Relaxed crystal structures

Cs2TlGdO4 (R-3m), relaxed in r2SCAN:
{"group": "R-3m", "cell": {"a": 3.572, "c": 40.678}, "sites": [["Gd", "3a", 0, 0, 0], ["Tl", "3b", 0, 0, 0.5], ["Cs", "6c", 0, 0, 0.2487], ["O", "6c", 0, 0, 0.1386], ["O", "6c", 0, 0, 0.3615]]}

K2TlGdO4 (R-3m), relaxed in r2SCAN:
{"group": "R-3m", "cell": {"a": 3.488, "c": 36.859}, "sites": [["Gd", "3a", 0, 0, 0], ["Tl", "3b", 0, 0, 0.5], ["K", "6c", 0, 0, 0.2487], ["O", "6c", 0, 0, 0.1347], ["O", "6c", 0, 0, 0.3654]]}

K5Tl3Gd2O10 (R-3m), relaxed in r2SCAN:
{"group": "R-3m", "cell": {"a": 3.481, "c": 91.991}, "sites": [["Tl", "3a", 0, 0, 0], ["Tl", "6c", 0, 0, 0.3992], ["Gd", "6c", 0, 0, 0.2006], ["K", "3b", 0, 0, 0.5], ["K", "6c", 0, 0, 0.0988], ["K", "6c", 0, 0, 0.3004], ["O", "6c", 0, 0, 0.053], ["O", "6c", 0, 0, 0.1456], ["O", "6c", 0, 0, 0.2546], ["O", "6c", 0, 0, 0.3462], ["O", "6c", 0, 0, 0.4532]]}

Ag5Gd2In3O10 (R-3m), relaxed in r2SCAN:
{"group": "R-3m", "cell": {"a": 3.407, "c": 94.12}, "sites": [["In", "3a", 0, 0, 0], ["In", "6c", 0, 0, 0.3991], ["Gd", "6c", 0, 0, 0.2007], ["Ag", "3b", 0, 0, 0.5], ["Ag", "6c", 0, 0, 0.0987], ["Ag", "6c", 0, 0, 0.3004], ["O", "6c", 0, 0, 0.0766], ["O", "6c", 0, 0, 0.1206], ["O", "6c", 0, 0, 0.2784], ["O", "6c", 0, 0, 0.3225], ["O", "6c", 0, 0, 0.4781]]}
